Relaxed structures from a DFT study of these cases:
- Ni vacancy in Ni2Si (Pnma)
- Si vacancy in Ni2Si (Pnma)
- interstitial Ni in Ni2Si (Pnma)
- Ni on Si's site in Ni2Si (Pnma)
- interstitial Si in Ni2Si (Pnma)
- Si on Ni's site in Ni2Si (Pnma)

They can include metastable forms and reference structures, such as a clean host or a free molecule. Learned potentials proposed many of the starting structures, and made any amorphous part.

A periodic cell (Ni128Si65), relaxed in r2SCAN:
193
Lattice="0 0 -14.0234 -9.8574 -7.398 -7.0117 -9.8574 7.398 7.0117" pbc="T T T"
Ni -10.71 -6.452 -17.975
Ni -9.009 -4.603 -17.096
Si -11.256 -4.608 -16.737
Si -6.295 -4.597 -16.731
Ni -12.532 -2.772 -16.099
Ni -7.578 -2.763 -16.089
Ni -10.07 -6.509 -15.525
Ni -10.053 -2.777 -15.478
Ni -5.118 -2.767 -15.469
Ni -14.991 -2.748 -15.45
Si -8.834 -4.665 -14.81
Si -13.718 -0.925 -14.828
Si -8.816 -0.925 -14.826
Si -3.885 -0.925 -14.812
Ni -11.492 -4.594 -14.466
Ni -6.556 -4.617 -14.456
Ni -16.439 -0.925 -14.434
Ni -11.45 -0.925 -14.444
Ni -6.547 -0.925 -14.448
Ni -1.606 -0.925 -14.436
Ni -13.147 -2.762 -13.604
Ni -8.245 -2.786 -13.619
Si -10.993 -6.428 -13.286
Si -15.831 -2.769 -13.224
Si -10.867 -2.78 -13.223
Si -5.963 -2.767 -13.234
Ni -9.654 -4.654 -12.576
Ni -14.573 -0.925 -12.586
Ni -9.641 -0.925 -12.586
Ni -4.72 -0.925 -12.556
Ni -12.113 -4.605 -11.98
Ni -7.186 -4.583 -11.997
Ni -17.044 -0.925 -11.978
Ni -12.106 -0.925 -11.978
Ni -7.188 -0.925 -11.964
Ni -2.274 -0.925 -11.983
Si -13.343 -2.769 -11.321
Si -8.445 -2.76 -11.336
Si -13.343 0.92 -11.321
Si -8.445 0.91 -11.336
Si -3.509 0.931 -11.321
Si -18.288 0.953 -11.321
Ni -15.611 -2.778 -10.95
Ni -15.611 0.928 -10.95
Ni -10.701 -6.445 -10.935
Ni -10.713 -2.765 -10.936
Ni -5.773 -2.762 -10.947
Ni -10.713 0.915 -10.936
Ni -5.773 0.913 -10.947
Ni -9.031 -4.578 -10.078
Ni -13.926 -0.925 -10.105
Ni -9.046 -0.925 -10.104
Ni -9.031 2.728 -10.078
Ni -13.891 2.785 -10.11
Ni -4.14 2.808 -10.118
Ni -4.02 -0.925 -10.034
Si -1.455 -0.925 -9.79
Si -11.307 -4.601 -9.701
Si -6.399 -4.601 -9.718
Si -16.188 -0.925 -9.735
Si -11.305 -0.925 -9.712
Si -6.327 -0.925 -9.713
Si -11.307 2.752 -9.701
Si -6.399 2.752 -9.718
Ni -12.533 -2.763 -9.06
Ni -7.626 -2.735 -9.079
Ni -12.533 0.913 -9.06
Ni -7.626 0.885 -9.079
Ni -17.428 0.982 -9.124
Ni -2.709 1.044 -9.119
Ni -12.504 4.627 -9.06
Ni -7.57 4.562 -8.982
Ni -10.05 -6.465 -8.455
Ni -14.978 -2.805 -8.474
Ni -10.082 -2.774 -8.451
Ni -5.186 -2.849 -8.496
Ni -10.082 0.925 -8.451
Ni -14.978 0.955 -8.474
Ni -5.186 1 -8.496
Ni -10.05 4.616 -8.455
Si -18.253 -0.925 -8.153
Si -8.834 -4.608 -7.795
Si -13.765 -0.925 -7.81
Si -8.877 -0.925 -7.812
Si -13.744 2.779 -7.816
Si -8.834 2.758 -7.795
Si -3.905 2.81 -7.831
Si -4.33 -0.925 -7.726
Ni -2.211 -0.925 -7.73
Si -8.876 6.473 -7.678
Ni -11.478 -4.618 -7.42
Ni -6.56 -4.623 -7.412
Ni -16.213 -0.925 -7.388
Ni -11.489 -0.925 -7.422
Ni -6.61 -0.925 -7.408
Ni -11.478 2.768 -7.42
Ni -6.56 2.774 -7.412
Ni -13.176 -2.77 -6.588
Ni -8.241 -2.765 -6.585
Ni -18.109 0.851 -6.58
Ni -13.176 0.921 -6.588
Ni -8.241 0.916 -6.585
Ni -3.414 0.951 -6.617
Ni -13.166 4.624 -6.589
Ni -8.25 4.6 -6.562
Si -10.893 -6.46 -6.219
Si -15.827 -2.797 -6.191
Si -10.904 -2.768 -6.204
Si -5.961 -2.776 -6.201
Si -15.827 0.948 -6.191
Si -10.904 0.918 -6.204
Si -5.961 0.927 -6.201
Si -10.893 4.611 -6.219
Ni -9.652 -0.925 -5.551
Ni -14.582 2.78 -5.579
Ni -4.726 2.799 -5.558
Ni -9.683 6.473 -5.55
Ni -9.654 -4.604 -5.549
Ni -14.578 -0.925 -5.522
Ni -4.727 -0.925 -5.47
Ni -9.654 2.754 -5.549
Ni -2.156 -0.925 -5.076
Ni -12.128 -4.607 -4.946
Ni -7.18 -4.606 -4.929
Ni -17.104 -0.925 -4.925
Ni -12.115 -0.925 -4.94
Ni -7.183 -0.925 -4.924
Ni -12.128 2.757 -4.946
Ni -7.18 2.757 -4.929
Si -13.383 -2.763 -4.314
Si -8.427 -2.766 -4.3
Si -13.383 0.914 -4.314
Si -8.427 0.917 -4.3
Si -3.441 0.913 -4.319
Si -13.367 4.618 -4.309
Si -8.431 4.596 -4.309
Si -18.174 1.025 -4.198
Ni -10.71 4.603 -3.952
Ni -15.671 -2.779 -3.905
Ni -10.698 -2.764 -3.929
Ni -5.724 -2.768 -3.926
Ni -15.671 0.929 -3.905
Ni -10.698 0.914 -3.929
Ni -5.724 0.918 -3.926
Ni -9.035 6.473 -3.203
Ni -13.96 -0.925 -3.077
Ni -9.012 -0.925 -3.076
Ni -4.015 -0.925 -3.081
Ni -13.997 2.74 -3.106
Ni -9.009 2.754 -3.073
Ni -4.034 2.763 -3.098
Si -16.22 -0.925 -2.673
Si -11.283 -0.925 -2.701
Si -6.308 -0.925 -2.706
Si -1.403 -0.925 -2.69
Si -6.295 2.748 -2.708
Si -11.256 2.759 -2.714
Ni -12.532 0.922 -2.076
Ni -7.578 0.913 -2.066
Ni -12.567 4.505 -2.108
Ni -7.57 4.567 -2.112
Ni -2.647 0.921 -2.048
Ni -17.427 0.987 -1.971
Ni -10.053 0.927 -1.455
Ni -10.07 4.659 -1.501
Ni -14.991 0.899 -1.427
Ni -5.118 0.917 -1.446
Si -13.762 2.739 -0.819
Si -8.834 2.815 -0.786
Si -3.886 2.77 -0.805
Ni -11.492 2.745 -0.443
Ni -6.556 2.768 -0.433
Ni -10.027 6.473 0.143
Ni -18.107 0.949 0.45
Ni -13.147 0.913 0.419
Ni -8.245 0.937 0.405
Ni -3.308 0.925 0.423
Ni -13.271 4.597 0.395
Ni -8.252 4.698 0.432
Si -10.993 4.578 0.737
Si -15.831 0.92 0.8
Si -10.867 0.93 0.8
Si -5.963 0.918 0.79
Ni -9.654 2.805 1.447
Ni -4.724 2.769 1.433
Ni -14.584 2.75 1.454
Ni -7.186 2.734 2.026
Ni -12.113 2.756 2.044
Si -9.667 6.473 2.155
Si -13.298 4.635 2.693
Si -8.317 4.524 2.814
Ni -10.701 4.596 3.088
Ni -8.813 6.473 4.116

A periodic cell (Ni129Si64), relaxed in r2SCAN:
193
Lattice="0 0 -14.0234 -9.8574 -7.398 -7.0117 -9.8574 7.398 7.0117" pbc="T T T"
Ni -10.631 -6.49 -17.984
Ni -9.01 -4.617 -17.115
Si -11.296 -4.673 -16.743
Si -6.349 -4.615 -16.734
Ni -12.51 -2.794 -16.08
Ni -7.592 -2.765 -16.099
Ni -14.97 -2.789 -15.489
Ni -10.05 -2.765 -15.466
Ni -5.13 -2.774 -15.509
Ni -10.047 -6.416 -15.441
Si -8.777 -4.599 -14.83
Si -13.749 -0.925 -14.833
Si -8.78 -0.925 -14.832
Si -3.877 -0.925 -14.805
Ni -11.48 -4.61 -14.456
Ni -11.482 -0.925 -14.451
Ni -6.492 -0.925 -14.45
Ni -6.517 -4.629 -14.442
Ni -16.315 -0.925 -14.45
Ni -13.164 -2.775 -13.611
Ni -8.189 -2.768 -13.614
Si -10.879 -6.445 -13.221
Si -15.783 -2.779 -13.224
Si -10.894 -2.765 -13.228
Si -5.913 -2.787 -13.225
Ni -2.343 -0.925 -13.161
Ni -9.647 -4.599 -12.596
Ni -14.553 -0.925 -12.575
Ni -9.635 -0.925 -12.605
Ni -4.699 -0.925 -12.494
Ni -7.2 -4.654 -11.975
Ni -12.109 -4.592 -11.972
Ni -17.021 -0.925 -12.029
Ni -12.103 -0.925 -11.963
Ni -7.179 -0.925 -12.028
Si -18.249 0.945 -11.359
Si -13.368 -2.763 -11.33
Si -8.408 -2.77 -11.339
Si -13.368 0.913 -11.33
Si -8.408 0.921 -11.339
Si -3.583 0.911 -11.305
Ni -2.393 -0.925 -11.016
Ni -10.748 -6.435 -10.949
Ni -15.645 -2.777 -10.941
Ni -10.682 -2.757 -10.943
Ni -5.859 -2.795 -10.928
Ni -15.645 0.927 -10.941
Ni -10.682 0.908 -10.943
Ni -5.859 0.946 -10.928
Ni -8.993 -4.596 -10.123
Ni -13.968 -0.925 -10.102
Ni -9.005 -0.925 -10.113
Ni -8.993 2.747 -10.123
Ni -13.928 2.767 -10.112
Ni -4.082 2.756 -10.089
Ni -4.437 -0.925 -9.941
Si -6.596 -0.925 -9.751
Si -11.285 -4.591 -9.716
Si -6.364 -4.647 -9.719
Si -16.242 -0.925 -9.723
Si -11.284 -0.925 -9.71
Si -11.285 2.742 -9.716
Si -6.364 2.797 -9.719
Ni -12.541 -2.756 -9.084
Ni -2.667 0.828 -9.094
Ni -12.541 0.906 -9.084
Ni -17.452 0.956 -9.055
Ni -7.58 4.665 -9.115
Ni -7.624 -2.808 -9.034
Ni -7.624 0.959 -9.034
Ni -12.5 4.612 -9.006
Ni -9.995 -6.261 -8.536
Ni -15.01 -2.734 -8.463
Ni -15.01 0.885 -8.463
Ni -9.995 4.411 -8.536
Ni -10.078 -2.757 -8.449
Ni -5.155 -2.814 -8.441
Ni -10.078 0.907 -8.449
Ni -5.155 0.964 -8.441
Si -8.769 -4.576 -7.811
Si -13.742 -0.925 -7.817
Si -8.815 -0.925 -7.81
Si -3.891 -0.925 -7.774
Si -13.799 2.706 -7.844
Si -8.769 2.727 -7.811
Si -3.875 2.765 -7.822
Si -8.669 6.473 -7.833
Ni -11.526 -4.58 -7.432
Ni -6.525 -4.631 -7.427
Ni -16.447 -0.925 -7.423
Ni -11.479 -0.925 -7.423
Ni -6.532 -0.925 -7.442
Ni -11.526 2.73 -7.432
Ni -6.525 2.782 -7.427
Ni -1.598 -0.925 -7.348
Ni -13.162 -2.753 -6.584
Ni -8.229 -2.759 -6.571
Ni -18.113 0.925 -6.576
Ni -13.162 0.904 -6.584
Ni -8.229 0.91 -6.571
Ni -3.301 0.941 -6.595
Ni -13.337 4.469 -6.593
Ni -8.191 4.604 -6.621
Si -10.918 -6.463 -6.319
Si -10.918 4.614 -6.319
Si -15.85 -2.751 -6.21
Si -10.891 -2.775 -6.195
Si -5.953 -2.77 -6.21
Si -15.85 0.901 -6.21
Si -10.891 0.926 -6.195
Si -5.953 0.921 -6.21
Ni -9.655 -4.641 -5.581
Ni -14.583 -0.925 -5.562
Ni -9.652 -0.925 -5.558
Ni -4.729 -0.925 -5.558
Ni -9.655 2.792 -5.581
Ni -4.71 2.772 -5.565
Ni -9.656 6.473 -5.616
Ni -14.61 2.691 -5.519
Ni -2.308 -0.925 -5.054
Ni -7.174 -4.598 -4.958
Ni -12.104 -0.925 -4.953
Ni -7.174 2.748 -4.958
Ni -12.125 -4.659 -4.949
Ni -17.071 -0.925 -4.901
Ni -7.184 -0.925 -4.944
Ni -12.125 2.81 -4.949
Si -13.329 -2.788 -4.297
Si -8.442 -2.771 -4.303
Si -18.333 0.91 -4.286
Si -13.329 0.939 -4.297
Si -8.442 0.922 -4.303
Si -3.469 0.937 -4.297
Si -13.44 4.637 -4.294
Si -8.392 4.603 -4.347
Ni -10.631 4.64 -3.961
Ni -15.605 -2.761 -3.935
Ni -10.713 -2.793 -3.917
Ni -5.748 -2.768 -3.934
Ni -15.605 0.911 -3.935
Ni -10.713 0.944 -3.917
Ni -5.748 0.919 -3.934
Ni -13.882 -0.925 -3.094
Ni -9.027 -0.925 -3.083
Ni -4.045 -0.925 -3.083
Ni -13.939 2.792 -3.077
Ni -9.01 2.767 -3.092
Ni -4.071 2.781 -3.1
Ni -8.827 6.473 -3.141
Si -1.639 -0.925 -2.947
Si -16.136 -0.925 -2.703
Si -11.293 -0.925 -2.708
Si -6.338 -0.925 -2.711
Si -11.296 2.824 -2.72
Si -6.349 2.766 -2.711
Si -10.906 6.473 -2.429
Ni -17.438 0.883 -2.103
Ni -12.51 0.945 -2.056
Ni -7.592 0.916 -2.076
Ni -12.525 4.72 -2.083
Ni -2.643 0.936 -1.995
Ni -7.594 4.592 -2.044
Ni -14.97 0.939 -1.466
Ni -5.13 0.925 -1.485
Ni -10.05 0.916 -1.442
Ni -10.047 4.566 -1.417
Si -8.777 2.749 -0.807
Si -13.732 2.784 -0.81
Si -3.941 2.842 -0.832
Si -8.848 6.473 -0.79
Ni -11.48 2.761 -0.433
Ni -6.517 2.779 -0.419
Ni -18.049 0.945 0.391
Ni -13.164 0.926 0.412
Ni -8.189 0.918 0.409
Ni -3.48 1.079 0.419
Ni -13.158 4.608 0.417
Ni -8.256 4.623 0.436
Si -15.783 0.93 0.799
Si -10.894 0.915 0.795
Si -5.913 0.937 0.798
Si -10.879 4.595 0.803
Ni -14.567 2.777 1.447
Ni -9.647 2.75 1.427
Ni -4.753 2.858 1.493
Ni -9.664 6.473 1.496
Ni -7.2 2.805 2.048
Ni -12.109 2.742 2.051
Si -13.326 4.611 2.714
Si -8.476 4.638 2.725
Ni -10.748 4.585 3.075
Ni -9.179 6.473 3.991
Ni -10.878 6.473 6.12

A periodic cell (Ni129Si64), relaxed in r2SCAN:
193
Lattice="0 0 -14.0234 -9.8574 -7.398 -7.0117 -9.8574 7.398 7.0117" pbc="T T T"
Ni -10.88 -6.319 -17.951
Ni -9.068 -4.58 -17.111
Si -11.341 -4.555 -16.7
Si -6.311 -4.576 -16.733
Ni -7.62 -2.757 -16.095
Ni -12.552 -2.734 -16.081
Ni -10.042 -6.462 -15.538
Ni -14.994 -2.806 -15.488
Ni -10.083 -2.756 -15.46
Ni -5.166 -2.808 -15.509
Si -8.827 -4.591 -14.828
Si -13.785 -0.925 -14.82
Si -8.825 -0.925 -14.834
Si -4.137 -0.925 -14.793
Ni -1.978 -0.925 -14.603
Ni -11.47 -4.617 -14.432
Ni -6.535 -4.596 -14.421
Ni -16.227 -0.925 -14.391
Ni -11.51 -0.925 -14.442
Ni -6.547 -0.925 -14.431
Ni -13.188 -2.777 -13.602
Ni -8.224 -2.757 -13.601
Si -10.868 -6.461 -13.235
Si -15.791 -2.795 -13.185
Si -10.91 -2.763 -13.214
Si -5.95 -2.77 -13.205
Ni -9.651 -4.592 -12.572
Ni -9.645 -0.925 -12.581
Ni -14.563 -0.925 -12.515
Ni -4.721 -0.925 -12.516
Ni -2.241 -0.925 -12.05
Ni -12.109 -4.626 -11.967
Ni -12.095 -0.925 -11.969
Ni -7.189 -4.599 -11.947
Ni -17.056 -0.925 -11.917
Ni -7.177 -0.925 -11.939
Si -13.325 -2.779 -11.32
Si -8.436 -2.765 -11.316
Si -13.325 0.93 -11.32
Si -8.436 0.915 -11.316
Si -3.455 0.937 -11.319
Si -18.318 0.935 -11.213
Ni -10.7 -6.457 -10.937
Ni -15.591 -2.794 -10.912
Ni -10.706 -2.775 -10.932
Ni -5.731 -2.768 -10.929
Ni -15.591 0.945 -10.912
Ni -10.706 0.926 -10.932
Ni -5.731 0.918 -10.929
Ni -9.022 -4.61 -10.088
Ni -13.856 -0.925 -10.094
Ni -9.024 -0.925 -10.093
Ni -4.035 -0.925 -10.094
Ni -13.924 2.767 -10.105
Ni -9.022 2.761 -10.088
Ni -4.059 2.779 -10.102
Si -11.275 -4.633 -9.71
Si -6.319 -4.599 -9.713
Si -16.068 -0.925 -9.699
Si -11.291 -0.925 -9.711
Si -6.323 -0.925 -9.712
Si -1.421 -0.925 -9.739
Si -6.319 2.749 -9.713
Si -11.275 2.784 -9.71
Ni -18.276 -0.925 -9.629
Ni -12.512 -2.789 -9.055
Ni -7.592 -2.765 -9.078
Ni -12.512 0.939 -9.055
Ni -7.592 0.916 -9.078
Ni -12.554 4.584 -9.091
Ni -7.589 4.566 -9.103
Ni -2.673 0.925 -9.035
Ni -17.394 1.137 -8.997
Ni -10.053 -2.794 -8.464
Ni -10.053 0.945 -8.464
Ni -10.066 -6.57 -8.437
Ni -5.134 -2.765 -8.444
Ni -14.98 -2.733 -8.417
Ni -14.98 0.884 -8.417
Ni -5.134 0.916 -8.444
Ni -10.066 4.721 -8.437
Si -8.838 -4.673 -7.801
Si -13.679 -0.925 -7.817
Si -8.835 -0.925 -7.813
Si -3.88 -0.925 -7.81
Si -13.763 2.751 -7.813
Si -8.838 2.824 -7.801
Si -3.891 2.766 -7.81
Ni -16.578 -0.925 -7.5
Ni -11.481 -4.642 -7.444
Ni -6.552 -4.617 -7.429
Ni -11.424 -0.925 -7.427
Ni -6.57 -0.925 -7.437
Ni -1.587 -0.925 -7.437
Ni -11.481 2.792 -7.444
Ni -6.552 2.767 -7.429
Ni -13.147 -2.761 -6.585
Ni -8.255 -2.793 -6.603
Ni -13.147 0.911 -6.585
Ni -8.255 0.944 -6.603
Ni -3.29 0.919 -6.586
Ni -18.147 0.963 -6.584
Ni -13.258 4.603 -6.604
Ni -8.172 4.64 -6.56
Ni -9.791 6.473 -6.514
Si -10.982 -6.487 -6.227
Si -15.875 -2.76 -6.234
Si -10.871 -2.788 -6.224
Si -5.984 -2.771 -6.217
Si -15.875 0.91 -6.234
Si -10.871 0.939 -6.224
Si -5.984 0.922 -6.217
Si -10.982 4.637 -6.227
Ni -9.667 -4.659 -5.572
Ni -14.613 -0.925 -5.619
Ni -9.646 -0.925 -5.567
Ni -4.726 -0.925 -5.576
Ni -14.6 2.744 -5.557
Ni -4.716 2.748 -5.563
Ni -9.667 2.81 -5.572
Ni -12.152 -4.54 -5.002
Ni -17.063 -0.925 -5.004
Ni -12.125 -0.925 -4.958
Ni -7.194 -0.925 -4.963
Ni -2.271 -0.925 -4.963
Ni -12.152 2.691 -5.002
Ni -7.197 -4.641 -4.94
Ni -7.197 2.792 -4.94
Ni -9.743 6.473 -4.368
Si -13.393 -2.751 -4.311
Si -8.433 -2.775 -4.325
Si -13.393 0.901 -4.311
Si -8.433 0.926 -4.325
Si -3.495 0.921 -4.31
Si -18.278 0.953 -4.312
Si -13.312 4.611 -4.307
Si -8.46 4.614 -4.201
Ni -15.655 -2.775 -3.945
Ni -10.704 -2.753 -3.937
Ni -5.771 -2.759 -3.949
Ni -15.655 0.925 -3.945
Ni -10.704 0.904 -3.937
Ni -5.771 0.91 -3.949
Ni -10.88 4.469 -3.928
Ni -13.989 -0.925 -3.098
Ni -9.021 -0.925 -3.097
Ni -4.075 -0.925 -3.079
Ni -9.068 2.73 -3.088
Ni -13.916 2.769 -3.09
Ni -4.067 2.782 -3.093
Si -16.247 -0.925 -2.719
Si -11.284 -0.925 -2.703
Si -6.357 -0.925 -2.71
Si -1.433 -0.925 -2.747
Si -11.341 2.706 -2.676
Si -6.311 2.727 -2.71
Ni -12.552 0.885 -2.057
Ni -7.62 0.907 -2.072
Ni -17.446 0.982 -2.091
Ni -2.697 0.964 -2.079
Ni -7.537 4.411 -1.985
Ni -12.53 4.623 -2.023
Ni -14.994 0.956 -1.465
Ni -5.166 0.958 -1.486
Ni -10.042 4.613 -1.515
Ni -10.083 0.906 -1.437
Si -18.305 -0.925 -1.079
Si -8.827 2.742 -0.805
Si -13.748 2.783 -0.798
Si -3.906 2.797 -0.801
Si -9.039 6.473 -0.562
Ni -6.535 2.747 -0.397
Ni -11.47 2.767 -0.408
Ni -13.188 0.927 0.421
Ni -8.224 0.908 0.422
Ni -3.401 0.946 0.408
Ni -13.147 4.629 0.426
Ni -8.29 4.585 0.428
Ni -18.03 0.909 0.452
Si -15.791 0.945 0.838
Si -10.91 0.913 0.809
Si -5.95 0.921 0.818
Si -10.868 4.611 0.788
Ni -14.573 2.8 1.449
Ni -9.651 2.742 1.452
Ni -4.743 2.805 1.455
Ni -9.707 6.473 1.545
Ni -7.189 2.75 2.076
Ni -12.109 2.777 2.056
Si -13.352 4.628 2.701
Si -8.421 4.595 2.7
Ni -10.7 4.608 3.086
Ni -8.997 6.473 3.84

A periodic cell (Ni129Si64), relaxed in r2SCAN:
193
Lattice="0 0 -14.0234 -9.8574 -7.398 -7.0117 -9.8574 7.398 7.0117" pbc="T T T"
Ni -10.698 -6.457 -17.947
Ni -9.02 -4.61 -17.097
Si -11.272 -4.633 -16.72
Si -6.317 -4.599 -16.723
Ni -12.51 -2.789 -16.065
Ni -7.59 -2.765 -16.088
Ni -10.05 -2.794 -15.474
Ni -5.132 -2.765 -15.454
Ni -10.064 -6.57 -15.447
Ni -14.977 -2.733 -15.427
Si -8.836 -4.673 -14.81
Si -13.676 -0.925 -14.827
Si -8.832 -0.925 -14.823
Si -3.878 -0.925 -14.82
Ni -11.479 -4.642 -14.453
Ni -16.576 -0.925 -14.51
Ni -6.549 -4.617 -14.438
Ni -11.421 -0.925 -14.437
Ni -6.567 -0.925 -14.447
Ni -1.585 -0.925 -14.447
Ni -13.145 -2.761 -13.595
Ni -8.252 -2.793 -13.613
Si -10.98 -6.487 -13.237
Si -15.873 -2.76 -13.244
Si -10.869 -2.788 -13.234
Si -5.981 -2.771 -13.227
Ni -9.664 -4.659 -12.581
Ni -14.61 -0.925 -12.629
Ni -9.644 -0.925 -12.577
Ni -4.724 -0.925 -12.586
Ni -12.15 -4.54 -12.011
Ni -17.061 -0.925 -12.014
Ni -12.123 -0.925 -11.968
Ni -7.191 -0.925 -11.972
Ni -2.268 -0.925 -11.972
Ni -7.194 -4.641 -11.949
Si -13.39 -2.751 -11.32
Si -8.43 -2.775 -11.335
Si -13.39 0.901 -11.32
Si -8.43 0.926 -11.335
Si -3.493 0.921 -11.32
Si -18.276 0.953 -11.321
Ni -15.653 -2.775 -10.954
Ni -5.768 -2.759 -10.959
Ni -15.653 0.925 -10.954
Ni -5.768 0.91 -10.959
Ni -10.877 -6.319 -10.938
Ni -10.702 -2.753 -10.946
Ni -10.702 0.904 -10.946
Ni -9.066 -4.579 -10.098
Ni -13.987 -0.925 -10.107
Ni -9.018 -0.925 -10.107
Ni -4.072 -0.925 -10.088
Ni -9.066 2.73 -10.098
Ni -13.914 2.769 -10.1
Ni -4.064 2.782 -10.103
Si -1.43 -0.925 -9.756
Si -11.338 -4.555 -9.686
Si -6.309 -4.576 -9.72
Si -16.245 -0.925 -9.729
Si -11.281 -0.925 -9.713
Si -6.355 -0.925 -9.72
Si -11.338 2.706 -9.686
Si -6.309 2.727 -9.72
Ni -7.617 -2.757 -9.081
Ni -12.55 -2.734 -9.067
Ni -12.55 0.884 -9.067
Ni -7.617 0.907 -9.081
Ni -17.444 0.982 -9.101
Ni -2.695 0.964 -9.089
Ni -7.534 4.411 -8.995
Ni -12.527 4.623 -9.033
Ni -10.04 -6.462 -8.524
Ni -14.991 -2.806 -8.475
Ni -5.164 -2.808 -8.496
Ni -14.991 0.956 -8.475
Ni -5.164 0.959 -8.496
Ni -10.04 4.613 -8.524
Ni -10.081 -2.756 -8.447
Ni -10.081 0.906 -8.447
Si -18.303 -0.925 -8.089
Si -8.825 -4.591 -7.815
Si -13.782 -0.925 -7.807
Si -8.823 -0.925 -7.82
Si -4.135 -0.925 -7.779
Si -8.825 2.742 -7.815
Si -13.746 2.783 -7.808
Si -3.903 2.797 -7.811
Ni -1.976 -0.925 -7.589
Si -9.037 6.473 -7.572
Ni -11.468 -4.617 -7.418
Ni -6.533 -4.596 -7.407
Ni -16.224 -0.925 -7.378
Ni -11.507 -0.925 -7.428
Ni -6.544 -0.925 -7.417
Ni -6.533 2.747 -7.407
Ni -11.468 2.767 -7.418
Ni -13.185 -2.777 -6.589
Ni -8.222 -2.757 -6.588
Ni -18.027 0.909 -6.558
Ni -13.185 0.927 -6.589
Ni -8.222 0.908 -6.588
Ni -3.399 0.946 -6.602
Ni -13.145 4.63 -6.584
Ni -8.288 4.585 -6.581
Si -10.866 -6.461 -6.221
Si -15.789 -2.795 -6.171
Si -10.908 -2.763 -6.2
Si -5.948 -2.77 -6.191
Si -15.789 0.945 -6.171
Si -10.908 0.913 -6.2
Si -5.948 0.921 -6.191
Si -10.866 4.611 -6.221
Ni -9.649 -4.592 -5.558
Ni -9.642 -0.925 -5.567
Ni -9.649 2.742 -5.558
Ni -14.571 2.8 -5.561
Ni -4.74 2.805 -5.555
Ni -14.561 -0.925 -5.502
Ni -4.719 -0.925 -5.502
Ni -9.705 6.473 -5.465
Ni -12.107 -4.626 -4.953
Ni -12.093 -0.925 -4.955
Ni -2.238 -0.925 -5.037
Ni -12.107 2.777 -4.953
Ni -7.187 -4.599 -4.934
Ni -17.053 -0.925 -4.903
Ni -7.174 -0.925 -4.925
Ni -7.187 2.75 -4.934
Si -13.323 -2.779 -4.306
Si -8.433 -2.765 -4.302
Si -13.323 0.93 -4.306
Si -8.433 0.915 -4.302
Si -3.453 0.937 -4.305
Si -13.35 4.628 -4.308
Si -8.418 4.595 -4.31
Si -18.315 0.935 -4.199
Ni -15.588 -2.794 -3.898
Ni -10.704 -2.775 -3.919
Ni -5.728 -2.768 -3.916
Ni -15.588 0.945 -3.898
Ni -10.704 0.926 -3.919
Ni -5.728 0.918 -3.916
Ni -10.698 4.608 -3.924
Ni -8.994 6.473 -3.17
Ni -13.854 -0.925 -3.08
Ni -9.022 -0.925 -3.079
Ni -4.032 -0.925 -3.08
Ni -13.922 2.767 -3.091
Ni -9.02 2.761 -3.074
Ni -4.057 2.779 -3.088
Si -16.066 -0.925 -2.686
Si -11.289 -0.925 -2.697
Si -6.32 -0.925 -2.698
Si -1.418 -0.925 -2.725
Si -6.317 2.749 -2.7
Si -11.272 2.784 -2.696
Ni -18.274 -0.925 -2.615
Ni -7.59 0.916 -2.065
Ni -12.552 4.584 -2.078
Ni -7.586 4.566 -2.089
Ni -12.51 0.939 -2.041
Ni -2.67 0.925 -2.021
Ni -17.392 1.138 -1.983
Ni -10.05 0.945 -1.45
Ni -14.977 0.883 -1.403
Ni -5.132 0.916 -1.431
Ni -10.064 4.721 -1.424
Si -13.761 2.751 -0.799
Si -8.836 2.824 -0.787
Si -3.889 2.766 -0.796
Ni -11.479 2.792 -0.43
Ni -6.549 2.767 -0.415
Ni -13.145 0.911 0.429
Ni -8.252 0.944 0.41
Ni -3.288 0.919 0.428
Ni -18.145 0.963 0.43
Ni -13.256 4.603 0.41
Ni -8.17 4.64 0.454
Ni -9.789 6.473 0.499
Si -15.873 0.91 0.779
Si -10.869 0.939 0.79
Si -5.981 0.922 0.797
Si -10.98 4.637 0.787
Ni -9.664 2.81 1.442
Ni -14.597 2.744 1.457
Ni -4.713 2.748 1.451
Ni -12.15 2.691 2.012
Ni -7.194 2.792 2.074
Ni -9.741 6.473 2.645
Si -13.31 4.611 2.706
Si -8.458 4.614 2.813
Ni -10.877 4.469 3.086
